Relaxed structures from a DFT study of Si vacancy in TiSi2 (Cmcm)

They can include metastable forms and reference structures, such as a clean host or a free molecule. Learned potentials proposed many of the starting structures, and made any amorphous part.

A periodic cell (Si71Ti36), relaxed in r2SCAN:
107
Lattice="10.5808 0 0 0 0 10.6955 0 -13.514 0" pbc="T T T"
Si 5.296 -12.726 0.883
Si 8.813 -12.726 0.883
Si 0.01 -10.151 0.895
Si 3.518 -10.151 0.895
Si 7.054 -10.142 0.89
Ti 1.764 -8.14 0.892
Ti 5.291 -8.147 0.888
Ti 8.818 -8.147 0.888
Si 0.003 -5.96 0.891
Si 3.525 -5.96 0.891
Si 7.054 -5.965 0.892
Si 5.289 -3.377 0.892
Si 8.82 -3.377 0.892
Si 1.764 -3.34 0.909
Ti 3.557 -1.391 0.852
Ti 7.054 -1.391 0.903
Ti 10.552 -1.391 0.851
Si 1.764 -13.004 1.098
Ti 3.565 -12.101 2.673
Ti 7.054 -12.12 2.673
Ti 10.544 -12.101 2.673
Si 1.764 -10.148 2.673
Si 5.293 -10.126 2.673
Si 8.816 -10.126 2.673
Si 0 -7.544 2.673
Si 3.528 -7.544 2.673
Si 7.054 -7.545 2.673
Ti 1.764 -5.366 2.673
Ti 5.289 -5.362 2.673
Ti 8.82 -5.362 2.673
Si 7.054 -3.376 2.673
Si 0.023 -3.318 2.673
Si 3.505 -3.318 2.673
Si 5.246 -0.778 2.673
Si 8.862 -0.779 2.673
Si 1.764 -13.004 4.248
Si 1.764 -3.34 4.436
Ti 7.054 -1.391 4.442
Si 5.296 -12.726 4.463
Si 8.813 -12.726 4.462
Si 0.009 -10.151 4.45
Si 3.519 -10.151 4.45
Si 7.054 -10.142 4.455
Ti 1.764 -8.14 4.453
Ti 5.291 -8.147 4.457
Ti 8.818 -8.147 4.457
Si 0.003 -5.96 4.455
Si 3.525 -5.96 4.455
Si 7.054 -5.966 4.454
Si 5.289 -3.377 4.453
Si 8.82 -3.377 4.453
Ti 3.557 -1.391 4.494
Ti 10.552 -1.391 4.494
Ti 0.019 -12.13 6.22
Ti 3.509 -12.13 6.22
Ti 7.054 -12.121 6.247
Si 1.764 -10.141 6.224
Si 5.284 -10.136 6.236
Si 8.825 -10.136 6.236
Si 0.004 -7.545 6.237
Si 3.524 -7.545 6.237
Si 7.054 -7.545 6.238
Ti 1.764 -5.366 6.238
Ti 5.292 -5.366 6.239
Ti 8.817 -5.366 6.239
Si 0.005 -3.366 6.235
Si 3.523 -3.366 6.234
Si 7.054 -3.37 6.235
Si 1.764 -0.752 6.221
Si 5.296 -0.795 6.242
Si 8.813 -0.795 6.243
Si 1.764 -12.717 8.021
Si 5.274 -12.725 8.021
Si 8.834 -12.725 8.021
Si 0.005 -10.158 8.021
Si 3.522 -10.159 8.021
Si 7.054 -10.143 8.021
Ti 1.764 -8.158 8.021
Ti 5.29 -8.152 8.021
Ti 8.819 -8.152 8.021
Si 0.003 -5.969 8.021
Si 3.525 -5.969 8.021
Si 7.054 -5.968 8.021
Si 1.764 -3.384 8.021
Si 5.288 -3.386 8.021
Si 8.821 -3.386 8.021
Ti 0.01 -1.394 8.021
Ti 3.518 -1.394 8.021
Ti 7.054 -1.393 8.021
Ti 0.019 -12.13 9.821
Ti 3.509 -12.13 9.821
Ti 7.054 -12.121 9.794
Si 1.764 -10.141 9.817
Si 5.284 -10.136 9.805
Si 8.825 -10.136 9.805
Si 0.004 -7.545 9.804
Si 3.525 -7.545 9.804
Si 7.054 -7.545 9.803
Ti 1.764 -5.366 9.803
Ti 5.292 -5.366 9.802
Ti 8.817 -5.366 9.802
Si 0.005 -3.366 9.807
Si 3.523 -3.366 9.807
Si 7.054 -3.37 9.806
Si 1.764 -0.752 9.82
Si 5.296 -0.795 9.799
Si 8.813 -0.795 9.799

A periodic cell (Si71Ti36), relaxed in r2SCAN:
107
Lattice="10.5808 0 0 0 0 10.6955 0 -13.514 0" pbc="T T T"
Ti 1.763 -8.121 0.836
Si 5.301 -12.723 0.883
Si 8.807 -12.723 0.883
Si 1.763 -12.611 0.917
Si 7.054 -10.136 0.892
Ti 5.293 -8.149 0.895
Ti 8.814 -8.149 0.894
Si 0.007 -6.015 0.916
Si 3.52 -6.015 0.916
Si 7.054 -5.969 0.889
Si 1.763 -3.379 0.895
Si 5.288 -3.386 0.895
Si 8.819 -3.386 0.895
Ti 0.003 -1.383 0.891
Ti 3.524 -1.383 0.891
Ti 7.054 -1.397 0.892
Si 0.073 -10.149 0.965
Si 3.454 -10.148 0.965
Ti 3.586 -12.162 2.673
Ti 10.522 -12.162 2.674
Ti 7.054 -12.12 2.673
Si 5.266 -10.134 2.673
Si 8.842 -10.134 2.673
Si 0.06 -7.672 2.673
Si 3.467 -7.671 2.673
Si 7.054 -7.541 2.673
Ti 1.763 -5.359 2.673
Ti 5.288 -5.363 2.673
Ti 8.82 -5.363 2.673
Si -0.001 -3.37 2.674
Si 3.527 -3.37 2.674
Si 7.054 -3.38 2.674
Si 5.293 -0.776 2.674
Si 8.815 -0.776 2.674
Si 1.763 -0.733 2.674
Si 1.763 -12.611 4.43
Si 0.073 -10.148 4.382
Si 3.454 -10.148 4.382
Si 0.007 -6.015 4.431
Si 3.52 -6.015 4.431
Si 5.301 -12.723 4.464
Si 8.807 -12.723 4.464
Si 7.054 -10.136 4.455
Ti 1.763 -8.121 4.511
Ti 5.293 -8.149 4.452
Ti 8.814 -8.149 4.452
Si 7.054 -5.969 4.457
Si 1.763 -3.38 4.452
Si 5.288 -3.386 4.452
Si 8.819 -3.386 4.452
Ti 0.003 -1.383 4.456
Ti 3.524 -1.383 4.456
Ti 7.054 -1.397 4.455
Ti 3.531 -12.127 6.247
Ti 7.054 -12.12 6.242
Ti 10.576 -12.127 6.247
Si 1.763 -10.134 6.221
Si 5.257 -10.131 6.203
Si 8.85 -10.131 6.203
Si 3.534 -7.545 6.248
Si 7.054 -7.548 6.236
Si 10.574 -7.545 6.248
Ti 1.763 -5.36 6.239
Ti 5.286 -5.361 6.234
Ti 8.821 -5.361 6.234
Si 0.003 -3.366 6.233
Si 3.524 -3.366 6.233
Si 7.054 -3.376 6.238
Si 5.29 -0.791 6.24
Si 8.818 -0.791 6.24
Si 1.763 -0.746 6.215
Si 1.763 -12.719 8.021
Si 5.293 -12.724 8.021
Si 8.814 -12.724 8.021
Si 3.529 -10.148 8.021
Si 7.054 -10.141 8.021
Si 10.578 -10.148 8.021
Ti 1.763 -8.157 8.021
Ti 5.294 -8.151 8.021
Ti 8.814 -8.151 8.021
Si 0 -5.959 8.021
Si 3.527 -5.959 8.021
Si 7.054 -5.971 8.021
Si 1.763 -3.384 8.021
Si 5.287 -3.385 8.021
Si 8.821 -3.385 8.021
Ti 0.006 -1.386 8.021
Ti 3.521 -1.386 8.021
Ti 7.054 -1.394 8.021
Ti 3.531 -12.127 9.796
Ti 7.054 -12.12 9.8
Ti 10.576 -12.127 9.796
Si 1.763 -10.134 9.822
Si 5.257 -10.131 9.839
Si 8.85 -10.131 9.839
Si 3.534 -7.545 9.794
Si 7.054 -7.548 9.806
Si 10.574 -7.545 9.794
Ti 1.763 -5.36 9.803
Ti 5.286 -5.361 9.808
Ti 8.821 -5.361 9.808
Si 0.003 -3.366 9.81
Si 3.524 -3.366 9.81
Si 7.054 -3.376 9.804
Si 5.29 -0.791 9.803
Si 8.818 -0.791 9.803
Si 1.763 -0.746 9.827
